Relaxed structures: P42/nmc ZrO2(001) on P63mc ZnO(10-10)

4 cells of ZrO2(001) on 3 of ZnO(10-10), with [110] along [0001]; the film is strained by +2.3% and −4.7% in the plane and +1.2% along its normal. The learned potential PET-MAD placed the film on the substrate, for up to three pairs of terminations. DFT then relaxed up to 6 Å on each side of the interface, with the rest of the substrate held and the rest of the film rigid, and the same atoms of each slab alone.

The interface (104 O, 48 Zn and 28 Zr atoms), relaxed in r2SCAN+rVV10:
180
Lattice="0 5.2019 0 -9.6961 0 0 0 0 53.76" pbc="T T F"
O -8.083 3.217 6.842
O -4.851 3.217 6.842
O -1.619 3.217 6.842
Zn -8.087 5.027 7.166
Zn -4.855 5.027 7.166
Zn -1.623 5.027 7.166
Zn -6.467 2.608 7.644
Zn -3.235 2.608 7.644
Zn -0.003 2.608 7.644
O -6.471 0.644 7.771
O -3.239 0.644 7.771
O -0.007 0.644 7.771
O -6.465 3.235 9.601
O -3.233 3.235 9.601
O -0.001 3.235 9.601
Zn -6.465 5.194 9.673
Zn -3.233 5.194 9.673
Zn -0.001 5.194 9.673
O -8.081 0.644 10.55
O -4.849 0.644 10.55
O -1.617 0.644 10.55
Zn -8.081 2.624 10.518
Zn -4.849 2.624 10.518
Zn -1.617 2.624 10.518
Zn -8.08 0.002 12.404
Zn -4.848 0.002 12.404
Zn -1.616 0.002 12.404
O -8.08 3.228 12.404
O -4.848 3.228 12.404
O -1.616 3.228 12.404
O -6.464 0.627 13.337
O -3.232 0.627 13.337
O 0 0.627 13.337
Zn -6.464 2.603 13.337
Zn -3.232 2.603 13.337
Zn 0 2.603 13.337
Zn -6.464 0.002 15.203
Zn -3.232 0.002 15.203
Zn 0 0.002 15.203
O -6.464 3.228 15.203
O -3.232 3.228 15.203
O 0 3.228 15.203
O -8.08 0.627 16.136
O -4.848 0.627 16.136
O -1.616 0.627 16.136
Zn -8.08 2.603 16.136
Zn -4.848 2.603 16.136
Zn -1.616 2.603 16.136
Zn -8.08 0.002 18.002
Zn -4.848 0.002 18.002
Zn -1.616 0.002 18.002
O -8.08 3.228 18.002
O -4.848 3.228 18.002
O -1.616 3.228 18.002
O -6.464 0.627 18.935
O -3.232 0.627 18.935
O 0 0.627 18.935
Zn -6.464 2.603 18.935
Zn -3.232 2.603 18.935
Zn 0 2.603 18.935
Zn -6.464 0.002 20.801
Zn -3.232 0.002 20.801
Zn 0 0.002 20.801
O -6.464 3.228 20.801
O -3.232 3.228 20.801
O 0 3.228 20.801
O -8.08 0.627 21.734
O -4.848 0.627 21.734
O -1.616 0.627 21.734
Zn -8.08 2.603 21.734
Zn -4.848 2.603 21.734
Zn -1.616 2.603 21.734
Zn -1.536 0.03 23.592
O -4.902 3.216 23.573
O -8.082 3.252 23.595
O -1.562 3.262 23.577
Zn -4.912 5.183 23.586
Zn -8.088 0.033 23.653
O -3.232 0.634 24.38
Zn -3.223 2.595 24.358
Zn -6.498 2.555 24.526
O -6.46 0.576 24.631
O -9.695 0.704 24.625
Zn -9.672 2.688 24.598
O -3.281 3.224 26.186
Zn -3.193 5.176 26.177
O -6.459 3.12 26.387
O -9.692 3.422 26.434
Zn -6.426 5.099 26.547
Zn -0.099 0.213 26.564
Zn -4.809 2.416 27.104
Zn -1.682 2.808 27.223
O -4.68 0.359 27.393
O -8.033 0.676 27.395
O -1.841 0.866 27.361
Zn -8.114 2.756 27.467
O -7.158 3.922 28.947
O -2.104 3.919 28.853
O -9.329 2.074 29.032
O -4.342 2.313 28.996
Zr -3.292 0.437 29.148
Zr -8.168 0.432 29.546
Zr -5.71 3.168 30.149
Zr -0.953 2.995 30.209
O -4.587 4.869 30.535
O -2.104 1.31 30.597
O -6.88 1.465 30.65
O -9.467 4.661 30.746
O -2.067 4.01 31.736
O -6.866 4.15 31.723
O -9.521 2.02 31.795
O -4.677 2.19 31.761
Zr -0.992 0.433 32.386
Zr -5.743 0.548 32.366
Zr -8.206 3.122 32.881
Zr -3.359 3.094 32.957
O -6.918 1.662 33.605
O -9.459 4.589 33.641
O -4.605 4.597 33.638
O -2.064 1.645 33.669
O -4.443 1.954 34.426
O -7.113 4.241 34.411
O -2.241 4.274 34.397
O -9.236 2.015 34.453
Zr -8.226 0.476 35.383
Zr -3.378 0.476 35.383
Zr -5.802 3.077 35.383
Zr -0.954 3.077 35.383
O -7.012 1.775 36.421
O -2.164 1.775 36.421
O -9.436 4.376 36.421
O -4.588 4.376 36.421
O -9.436 1.773 36.978
O -4.588 1.773 36.978
O -7.012 4.374 36.978
O -2.164 4.374 36.978
Zr -5.804 0.474 38.016
Zr -0.956 0.474 38.016
Zr -8.228 3.075 38.016
Zr -3.38 3.075 38.016
O -7.013 1.777 39.054
O -2.165 1.777 39.054
O -9.437 4.378 39.054
O -4.589 4.378 39.054
O -9.438 1.775 39.611
O -4.59 1.775 39.611
O -7.014 4.376 39.611
O -2.166 4.376 39.611
Zr -8.226 0.476 40.649
Zr -3.378 0.476 40.649
Zr -5.802 3.077 40.649
Zr -0.954 3.077 40.649
O -7.008 1.772 41.66
O -2.16 1.772 41.66
O -9.432 4.373 41.66
O -4.584 4.373 41.66
O -9.433 1.775 42.285
O -4.585 1.775 42.285
O -7.009 4.376 42.285
O -2.161 4.376 42.285
Zr -5.806 0.48 43.294
Zr -0.958 0.48 43.294
Zr -8.23 3.081 43.294
Zr -3.382 3.081 43.294
O -7 1.797 44.275
O -2.151 1.797 44.275
O -9.424 4.398 44.275
O -4.575 4.398 44.275
O -9.421 1.802 45.01
O -4.573 1.802 45.01
O -6.997 4.403 45.01
O -2.149 4.403 45.01
Zr -8.211 0.502 45.962
Zr -3.363 0.502 45.962
Zr -5.787 3.103 45.962
Zr -0.939 3.103 45.962
O -7.003 1.806 46.925
O -2.155 1.806 46.925
O -9.427 4.407 46.925
O -4.579 4.407 46.925

The strained slab of P42/nmc ZrO2(001) alone (56 O and 28 Zr atoms), relaxed in r2SCAN+rVV10:
84
Lattice="0 5.2019 0 -9.6961 0 0 0 0 32" pbc="T T F"
O -9.428 1.794 7.099
O -4.581 1.793 7.098
O -7.003 4.395 7.099
O -2.156 4.394 7.099
Zr -8.221 0.494 8.053
Zr -3.374 0.493 8.053
Zr -5.797 3.094 8.054
Zr -0.949 3.094 8.055
O -6.999 1.782 9.006
O -2.15 1.779 9.005
O -9.421 4.383 9.005
O -4.572 4.38 9.006
O -9.422 1.778 9.74
O -4.572 1.776 9.74
O -6.996 4.378 9.74
O -2.146 4.375 9.74
Zr -5.793 0.486 10.726
Zr -0.945 0.486 10.724
Zr -8.218 3.087 10.724
Zr -3.37 3.086 10.724
O -7.006 1.786 11.733
O -2.159 1.783 11.733
O -9.429 4.386 11.733
O -4.582 4.385 11.734
O -9.431 1.784 12.351
O -4.584 1.782 12.351
O -7.006 4.386 12.351
O -2.159 4.384 12.351
Zr -8.224 0.479 13.368
Zr -3.376 0.479 13.368
Zr -5.8 3.079 13.368
Zr -0.952 3.079 13.368
O -7.01 1.777 14.405
O -2.162 1.777 14.405
O -9.434 4.378 14.405
O -4.586 4.378 14.405
O -9.434 1.775 14.963
O -4.586 1.775 14.963
O -7.01 4.376 14.963
O -2.162 4.376 14.963
Zr -5.801 0.476 16.001
Zr -0.953 0.476 16.001
Zr -8.225 3.077 16.001
Zr -3.377 3.077 16.001
O -7.011 1.779 17.039
O -2.163 1.779 17.039
O -9.435 4.38 17.039
O -4.587 4.38 17.039
O -9.436 1.777 17.596
O -4.588 1.777 17.596
O -7.012 4.378 17.596
O -2.164 4.378 17.596
Zr -8.224 0.479 18.633
Zr -3.376 0.479 18.633
Zr -5.8 3.079 18.633
Zr -0.952 3.079 18.633
O -7.006 1.774 19.645
O -2.158 1.774 19.645
O -9.43 4.375 19.645
O -4.582 4.375 19.645
O -9.43 1.777 20.269
O -4.582 1.777 20.269
O -7.006 4.378 20.269
O -2.158 4.378 20.269
Zr -5.803 0.482 21.278
Zr -0.955 0.482 21.278
Zr -8.227 3.083 21.278
Zr -3.379 3.083 21.278
O -6.997 1.799 22.259
O -2.149 1.799 22.259
O -9.421 4.4 22.259
O -4.573 4.4 22.259
O -9.419 1.804 22.994
O -4.571 1.804 22.994
O -6.995 4.405 22.994
O -2.147 4.405 22.994
Zr -8.209 0.504 23.946
Zr -3.36 0.504 23.946
Zr -5.785 3.105 23.946
Zr -0.936 3.105 23.946
O -7.001 1.808 24.91
O -2.152 1.808 24.91
O -9.425 4.409 24.91
O -4.577 4.409 24.91
